Relaxed structures: Fm-3m TiN(100) on Pm-3m KZnF3(100)

9 cells of TiN(100) on 5 of KZnF3(100), with [01-1] along [012]; the film is strained by +0.5% and +0.5% in the plane and +0.0% along its normal. The learned potential PET-MAD placed the film on the substrate, for up to three pairs of terminations. DFT then relaxed up to 6 Å on each side of the interface, with the rest of the substrate held and the rest of the film rigid, and the same atoms of each slab alone.

The interface (75 F, 25 K, 54 N, 54 Ti and 25 Zn atoms), relaxed in r2SCAN+rVV10:
233
Lattice="4.0344 8.0688 0 -8.0688 4.0344 0 0 0 44.8" pbc="T T F"
F -2.022 2.016 6.87
F -6.057 6.05 6.87
F -2.022 6.05 6.87
F 2.012 6.05 6.87
F -2.022 10.085 6.87
K -4.037 4.032 7.038
K -0.003 4.032 7.038
K -4.037 8.067 7.038
K -0.003 8.067 7.038
K 4.032 8.067 7.038
Zn -2.021 2.017 8.863
F -0.003 2.015 8.906
F -6.055 4.034 8.906
F -2.021 4.034 8.906
F 2.014 4.034 8.906
F -4.037 6.049 8.906
F -0.003 6.049 8.906
Zn -6.055 6.051 8.863
Zn -2.021 6.051 8.863
Zn 2.014 6.051 8.863
F -2.021 8.069 8.906
F 2.014 8.069 8.906
F -4.037 10.083 8.906
Zn -2.021 10.086 8.863
F -0.003 10.083 8.906
F -2.018 2.016 10.893
K -4.036 4.03 10.929
K -0.002 4.031 10.929
F -6.053 6.05 10.893
F -2.018 6.05 10.893
F 2.016 6.05 10.893
K -4.036 8.065 10.929
K -0.002 8.065 10.929
K 4.033 8.065 10.929
F -2.018 10.085 10.893
F -4.034 2.017 12.908
Zn -2.017 2.017 12.908
F 0 2.017 12.908
F -6.052 4.034 12.908
F -2.017 4.034 12.908
F 2.017 4.034 12.908
Zn -6.052 6.052 12.908
F -4.034 6.052 12.908
Zn -2.017 6.052 12.908
F 0 6.052 12.908
Zn 2.017 6.052 12.908
F -2.017 8.069 12.908
F 2.017 8.069 12.908
F -4.034 10.086 12.908
Zn -2.017 10.086 12.908
K 0 0 14.925
F -2.017 2.017 14.925
K -4.034 4.034 14.925
K 0 4.034 14.925
F -6.052 6.052 14.925
F -2.017 6.052 14.925
F 2.017 6.052 14.925
K -4.034 8.069 14.925
K 0 8.069 14.925
F -2.017 10.086 14.925
F -4.034 2.017 16.943
Zn -2.017 2.017 16.943
F 0 2.017 16.943
F -6.052 4.034 16.943
F -2.017 4.034 16.943
F 2.017 4.034 16.943
Zn -6.052 6.052 16.943
F -4.034 6.052 16.943
Zn -2.017 6.052 16.943
F 0 6.052 16.943
Zn 2.017 6.052 16.943
F -2.017 8.069 16.943
F 2.017 8.069 16.943
F -4.034 10.086 16.943
Zn -2.017 10.086 16.943
K 0 0 18.96
F -2.017 2.017 18.96
K -4.034 4.034 18.96
K 0 4.034 18.96
F -6.052 6.052 18.96
F -2.017 6.052 18.96
F 2.017 6.052 18.96
K -4.034 8.069 18.96
K 0 8.069 18.96
F -2.017 10.086 18.96
F -5.975 4.101 20.94
F -4.004 6.014 20.866
F -0.03 5.962 20.921
F -1.95 7.991 20.898
F 2.132 8.08 20.929
F -4.077 10.087 20.878
Zn -2.004 10.094 20.896
Zn -1.953 1.974 21.034
F 0.08 2.071 21.023
Zn -2 5.958 20.978
Zn -5.999 6.106 20.998
F 0.073 10.022 20.999
F -2.017 3.966 21.076
F 2.023 4.099 21.066
Zn 1.97 6.123 21.078
K -3.869 7.957 22.529
K -7.797 4.076 22.823
F -2.029 10.131 22.782
F -1.698 1.879 23.141
K -4.043 3.677 23.058
K 0.054 4.122 23.139
F -2.228 5.861 23.123
F -5.765 6.292 23.128
F 1.313 6.523 23.103
K -0.538 8.196 23.202
F -4.487 9.909 23.708
Zn 1.596 6.705 25.047
Zn -1.387 1.707 25.133
Zn -2.417 5.66 25.136
Zn -5.491 6.723 25.114
F -3.346 7.564 25.079
F 0.612 2.199 25.182
F -1.895 3.677 25.15
F 1.969 4.654 25.204
F -4.418 5.015 25.182
F -0.476 6.252 25.204
F 3.396 7.807 25.231
F 0.892 8.785 25.21
Zn -3.576 9.699 25.276
F -1.739 10.29 25.307
N -1.228 1.557 27.22
N -2.54 5.597 27.193
N -5.255 6.9 27.178
N 1.508 6.876 27.16
N -3.895 9.602 27.2
N -3.868 2.888 27.312
N -6.58 4.23 27.302
N 0.122 4.221 27.339
N -1.205 8.256 27.308
Ti 0.781 2.208 27.399
Ti -1.87 3.582 27.403
Ti -4.613 4.826 27.375
Ti 2.06 4.836 27.382
Ti -0.501 6.246 27.385
Ti -3.149 7.6 27.4
Ti 3.568 7.641 27.388
Ti 0.734 8.944 27.366
Ti -1.774 10.309 27.352
Ti -1.191 1.538 29.42
N 0.809 2.203 29.39
Ti -3.909 2.874 29.442
N -1.882 3.553 29.391
Ti -6.574 4.214 29.433
Ti 0.152 4.234 29.443
N -4.55 4.905 29.375
N 2.174 4.894 29.375
Ti -2.523 5.589 29.419
N -0.527 6.248 29.385
Ti -5.263 6.914 29.408
Ti 1.484 6.884 29.405
N -3.227 7.588 29.375
N 3.497 7.59 29.38
Ti -1.199 8.268 29.434
N 0.829 8.929 29.375
Ti -3.877 9.619 29.401
N -1.87 10.276 29.383
N -1.197 1.537 31.513
Ti 0.815 2.206 31.48
N -3.891 2.88 31.527
Ti -1.881 3.554 31.472
N -6.576 4.225 31.524
N 0.146 4.225 31.527
Ti -4.55 4.902 31.47
Ti 2.175 4.898 31.471
N -2.541 5.572 31.512
Ti -0.525 6.243 31.48
N -5.235 6.912 31.507
N 1.49 6.915 31.506
Ti -3.222 7.582 31.459
Ti 3.501 7.587 31.459
N -1.196 8.261 31.524
Ti 0.83 8.933 31.47
N -3.883 9.605 31.503
Ti -1.87 10.277 31.489
Ti -1.198 1.536 33.608
N 0.822 2.207 33.579
Ti -3.887 2.881 33.608
N -1.868 3.552 33.579
Ti -6.577 4.226 33.608
Ti 0.147 4.226 33.608
N -4.557 4.897 33.579
N 2.167 4.897 33.579
Ti -2.542 5.571 33.608
N -0.523 6.241 33.579
Ti -5.232 6.916 33.608
Ti 1.492 6.916 33.608
N -3.212 7.586 33.579
N 3.511 7.586 33.579
Ti -1.198 8.26 33.608
N 0.822 8.931 33.579
Ti -3.887 9.605 33.608
N -1.868 10.276 33.579
N -1.195 1.534 35.705
Ti 0.82 2.207 35.685
N -3.885 2.879 35.705
Ti -1.869 3.552 35.685
N -6.574 4.224 35.705
N 0.15 4.224 35.705
Ti -4.559 4.897 35.685
Ti 2.165 4.897 35.685
N -2.54 5.568 35.705
Ti -0.525 6.242 35.685
N -5.23 6.913 35.705
N 1.494 6.913 35.705
Ti -3.214 7.586 35.685
Ti 3.51 7.586 35.685
N -1.195 8.258 35.705
Ti 0.82 8.931 35.685
N -3.885 9.603 35.705
Ti -1.869 10.276 35.685
Ti -1.195 1.534 37.681
Ti -3.885 2.879 37.681
Ti -6.575 4.224 37.681
Ti 0.149 4.224 37.681
Ti -2.54 5.569 37.681
Ti -5.23 6.914 37.681
Ti 1.494 6.914 37.681
Ti -1.195 8.258 37.681
Ti -3.885 9.603 37.681
N 0.823 2.208 37.858
N -1.867 3.553 37.858
N -4.557 4.898 37.858
N 2.167 4.898 37.858
N -0.522 6.243 37.858
N -3.212 7.588 37.858
N 3.512 7.588 37.858
N 0.823 8.932 37.858
N -1.867 10.277 37.858

The strained slab of Fm-3m TiN(100) alone (54 N and 54 Ti atoms), relaxed in r2SCAN+rVV10:
108
Lattice="4.0344 8.0688 0 -8.0688 4.0344 0 0 0 24" pbc="T T F"
N -1.157 1.535 6.712
N -3.847 2.88 6.712
N -6.536 4.225 6.712
N 0.188 4.225 6.712
N -2.502 5.569 6.712
N -5.192 6.914 6.712
N 1.532 6.914 6.712
N -1.157 8.259 6.712
N -3.847 9.604 6.712
Ti 0.86 2.208 6.877
Ti -1.83 3.552 6.877
Ti -4.519 4.897 6.877
Ti 2.205 4.897 6.877
Ti -0.485 6.242 6.877
Ti -3.175 7.587 6.877
Ti 3.549 7.587 6.877
Ti 0.86 8.932 6.877
Ti -1.83 10.276 6.877
N 0.86 2.208 8.838
N -1.83 3.552 8.838
N -4.519 4.897 8.838
N 2.205 4.897 8.838
N -0.485 6.242 8.838
N -3.175 7.587 8.838
N 3.55 7.587 8.838
N 0.86 8.932 8.838
N -1.83 10.276 8.838
Ti -1.157 1.534 8.901
Ti -3.847 2.88 8.901
Ti -6.537 4.225 8.901
Ti 0.188 4.225 8.901
Ti -2.502 5.57 8.901
Ti -5.191 6.914 8.901
Ti 1.532 6.915 8.901
Ti -1.157 8.259 8.901
Ti -3.847 9.604 8.901
Ti 0.86 2.208 10.941
Ti -1.829 3.552 10.941
Ti -4.519 4.897 10.941
Ti 2.205 4.897 10.941
Ti -0.485 6.242 10.941
Ti -3.174 7.587 10.941
Ti 3.55 7.587 10.941
Ti 0.86 8.932 10.941
Ti -1.829 10.276 10.941
N -1.157 1.535 10.984
N -3.847 2.88 10.984
N -6.536 4.225 10.984
N 0.188 4.225 10.984
N -2.502 5.57 10.984
N -5.192 6.914 10.984
N 1.532 6.914 10.984
N -1.157 8.259 10.984
N -3.847 9.604 10.984
N 0.862 2.206 13.043
N -1.828 3.551 13.043
N -4.518 4.896 13.043
N 2.206 4.896 13.043
N -0.483 6.241 13.043
N -3.173 7.586 13.043
N 3.551 7.586 13.043
N 0.861 8.93 13.043
N -1.828 10.275 13.043
Ti -1.158 1.536 13.072
Ti -3.848 2.881 13.072
Ti -6.537 4.225 13.072
Ti 0.187 4.225 13.072
Ti -2.503 5.57 13.072
Ti -5.192 6.915 13.072
Ti 1.532 6.915 13.072
Ti -1.158 8.26 13.072
Ti -3.848 9.605 13.072
Ti 0.86 2.207 15.149
Ti -1.83 3.551 15.149
Ti -4.519 4.896 15.149
Ti 2.205 4.896 15.149
Ti -0.485 6.241 15.149
Ti -3.175 7.586 15.149
Ti 3.549 7.586 15.149
Ti 0.86 8.931 15.149
Ti -1.83 10.275 15.149
N -1.156 1.533 15.169
N -3.845 2.878 15.169
N -6.535 4.223 15.169
N 0.189 4.223 15.169
N -2.5 5.568 15.169
N -5.19 6.913 15.169
N 1.534 6.913 15.169
N -1.156 8.257 15.169
N -3.845 9.602 15.169
Ti -1.156 1.534 17.145
Ti -3.845 2.879 17.145
Ti -6.535 4.223 17.145
Ti 0.189 4.223 17.145
Ti -2.501 5.568 17.145
Ti -5.19 6.913 17.145
Ti 1.534 6.913 17.145
Ti -1.156 8.258 17.145
Ti -3.845 9.603 17.145
N 0.862 2.208 17.322
N -1.827 3.553 17.322
N -4.517 4.897 17.322
N 2.207 4.897 17.322
N -0.483 6.242 17.322
N -3.172 7.587 17.322
N 3.552 7.587 17.322
N 0.862 8.932 17.322
N -1.827 10.277 17.322

The interface (75 F, 25 K, 54 N, 54 Ti and 25 Zn atoms), relaxed in r2SCAN+rVV10:
233
Lattice="4.0344 8.0688 0 -8.0688 4.0344 0 0 0 44.8" pbc="T T F"
F -4.041 2.02 6.608
F -0.006 2.02 6.608
F -6.061 4.033 6.606
F -2.027 4.033 6.606
F 2.008 4.033 6.606
F -4.041 6.055 6.608
F -0.006 6.055 6.608
F -2.027 8.067 6.606
F 2.008 8.067 6.606
F -4.041 10.089 6.608
Zn -2.025 2.018 6.674
Zn -6.059 6.052 6.674
Zn -2.025 6.052 6.674
Zn 2.01 6.052 6.674
Zn -2.025 10.087 6.674
K -4.039 4.034 8.593
K -0.005 4.034 8.593
K -4.039 8.068 8.593
K -0.005 8.068 8.593
K 4.029 8.068 8.593
F -2.021 2.017 8.661
F -6.055 6.051 8.661
F -2.021 6.051 8.661
F 2.013 6.051 8.661
F -2.021 10.085 8.661
Zn -2.021 2.019 10.675
F -0.004 2.017 10.671
F -6.056 4.036 10.672
F -2.022 4.036 10.672
F 2.013 4.036 10.672
Zn -6.055 6.053 10.675
F -4.038 6.051 10.671
Zn -2.021 6.053 10.675
F -0.004 6.051 10.671
Zn 2.013 6.053 10.675
F -2.022 8.071 10.672
F 2.013 8.071 10.672
F -4.038 10.085 10.671
Zn -2.021 10.088 10.675
F -0.004 10.085 10.671
K 0 0 12.685
F -2.017 2.017 12.685
K -4.034 4.034 12.685
K 0 4.034 12.685
F -6.052 6.052 12.685
F -2.017 6.052 12.685
F 2.017 6.052 12.685
K -4.034 8.069 12.685
K 0 8.069 12.685
F -2.017 10.086 12.685
F -4.034 2.017 14.703
Zn -2.017 2.017 14.703
F 0 2.017 14.703
F -6.052 4.034 14.703
F -2.017 4.034 14.703
F 2.017 4.034 14.703
Zn -6.052 6.052 14.703
F -4.034 6.052 14.703
Zn -2.017 6.052 14.703
F 0 6.052 14.703
Zn 2.017 6.052 14.703
F -2.017 8.069 14.703
F 2.017 8.069 14.703
F -4.034 10.086 14.703
Zn -2.017 10.086 14.703
K 0 0 16.72
F -2.017 2.017 16.72
K -4.034 4.034 16.72
K 0 4.034 16.72
F -6.052 6.052 16.72
F -2.017 6.052 16.72
F 2.017 6.052 16.72
K -4.034 8.069 16.72
K 0 8.069 16.72
F -2.017 10.086 16.72
F -4.034 2.017 18.737
Zn -2.017 2.017 18.737
F 0 2.017 18.737
F -6.052 4.034 18.737
F -2.017 4.034 18.737
F 2.017 4.034 18.737
Zn -6.052 6.052 18.737
F -4.034 6.052 18.737
Zn -2.017 6.052 18.737
F 0 6.052 18.737
Zn 2.017 6.052 18.737
F -2.017 8.069 18.737
F 2.017 8.069 18.737
F -4.034 10.086 18.737
Zn -2.017 10.086 18.737
K -0.004 0.007 20.72
K -4.025 4.029 20.725
K -0.01 4.041 20.725
F -6.051 6.051 20.736
F 1.97 6.069 20.749
K -4.029 8.063 20.72
K 0.001 8.071 20.729
F -1.968 10.072 20.749
F -2.036 2.055 20.765
F -2 6.015 20.764
F -0.001 2.02 22.683
F -6.046 4.025 22.706
F 2.014 4.044 22.705
Zn -6.052 6.052 22.747
F -4.034 6.052 22.687
F -1.994 8.043 22.709
F 1.993 8.1 22.716
F -4.033 10.089 22.654
F -3.997 2.042 22.825
Zn -1.995 2.03 22.838
Zn -2.039 6.045 22.836
F -0.036 6.031 22.82
Zn 2.007 6.068 22.761
Zn -2.005 10.073 22.764
F -2.017 4.038 22.851
K 0.076 3.947 24.602
K -4.101 4.126 24.604
K -4.024 8.104 24.562
K -0.008 8.064 24.605
K -4.045 12.078 24.563
F -6.058 6.045 24.721
F 2.045 6.152 24.717
F -2.041 9.979 24.723
F -1.77 1.998 24.92
F -2.258 6.099 24.917
N 0.671 2.745 27.523
N -2.015 4.073 27.518
N -4.7 5.404 27.525
N -0.643 6.77 27.52
N -3.368 8.119 27.499
N 3.372 8.096 27.499
N 0.647 9.447 27.522
Ti -1.373 2.049 27.597
N 2.015 5.4 27.574
Ti -2.657 6.094 27.597
N -2.01 10.818 27.57
Ti -4.038 3.394 27.733
Ti -6.709 4.762 27.699
Ti 0.009 4.754 27.731
Ti -5.389 7.423 27.703
Ti 1.363 7.408 27.7
Ti -1.36 8.81 27.697
Ti -4.033 10.125 27.708
N -1.351 2.063 29.622
N -2.679 6.083 29.622
Ti 0.631 2.704 29.707
N -4.042 3.396 29.67
Ti -2.014 4.073 29.7
N -6.704 4.751 29.656
N 0.012 4.752 29.669
Ti -4.661 5.443 29.707
Ti 2.047 5.421 29.726
Ti -0.71 6.771 29.705
N -5.394 7.432 29.658
N 1.339 7.423 29.657
Ti -3.353 8.083 29.704
Ti 3.359 8.134 29.704
N -1.334 8.794 29.656
Ti 0.713 9.446 29.705
N -4.032 10.126 29.663
Ti -2.043 10.796 29.724
Ti -1.342 2.05 31.753
N 0.675 2.731 31.796
Ti -4.026 3.405 31.759
N -2.015 4.074 31.794
Ti -0.004 4.743 31.759
Ti -6.731 4.751 31.756
N -4.705 5.417 31.797
N 2.017 5.416 31.804
Ti -2.686 6.098 31.753
N -0.667 6.763 31.795
Ti -5.368 7.432 31.757
Ti 1.354 7.441 31.756
N -3.36 8.109 31.797
N 3.364 8.107 31.796
Ti -1.35 8.775 31.756
N 0.672 9.453 31.795
Ti -4.032 10.126 31.761
N -2.012 10.801 31.804
N -1.341 2.056 33.857
Ti 0.674 2.73 33.886
N -4.03 3.401 33.857
Ti -2.016 4.075 33.886
N -6.72 4.745 33.857
N 0.004 4.745 33.857
Ti -4.705 5.42 33.886
Ti 2.019 5.42 33.886
N -2.686 6.09 33.857
Ti -0.671 6.764 33.886
N -5.375 7.435 33.857
N 1.349 7.435 33.857
Ti -3.36 8.109 33.886
Ti 3.364 8.109 33.886
N -1.341 8.78 33.857
Ti 0.674 9.454 33.886
N -4.03 10.124 33.857
Ti -2.016 10.799 33.886
Ti -1.343 2.056 35.964
N 0.676 2.728 35.983
Ti -4.032 3.401 35.964
N -2.013 4.072 35.983
Ti -6.722 4.745 35.964
Ti 0.002 4.746 35.964
N -4.703 5.417 35.983
N 2.021 5.417 35.983
Ti -2.687 6.09 35.964
N -0.668 6.762 35.983
Ti -5.377 7.435 35.964
Ti 1.347 7.435 35.964
N -3.358 8.107 35.983
N 3.366 8.107 35.983
Ti -1.343 8.78 35.964
N 0.676 9.451 35.983
Ti -4.032 10.125 35.964
N -2.013 10.796 35.983
Ti 0.676 2.728 37.96
Ti -2.013 4.073 37.96
Ti -4.703 5.418 37.96
Ti 2.021 5.418 37.96
Ti -0.669 6.762 37.96
Ti -3.358 8.107 37.96
Ti 3.366 8.107 37.96
Ti 0.676 9.452 37.96
Ti -2.013 10.797 37.96
N -1.34 2.057 38.137
N -4.03 3.402 38.137
N -6.72 4.747 38.137
N 0.005 4.747 38.137
N -2.685 6.092 38.137
N -5.375 7.436 38.137
N 1.349 7.436 38.137
N -1.34 8.781 38.137
N -4.03 10.126 38.137
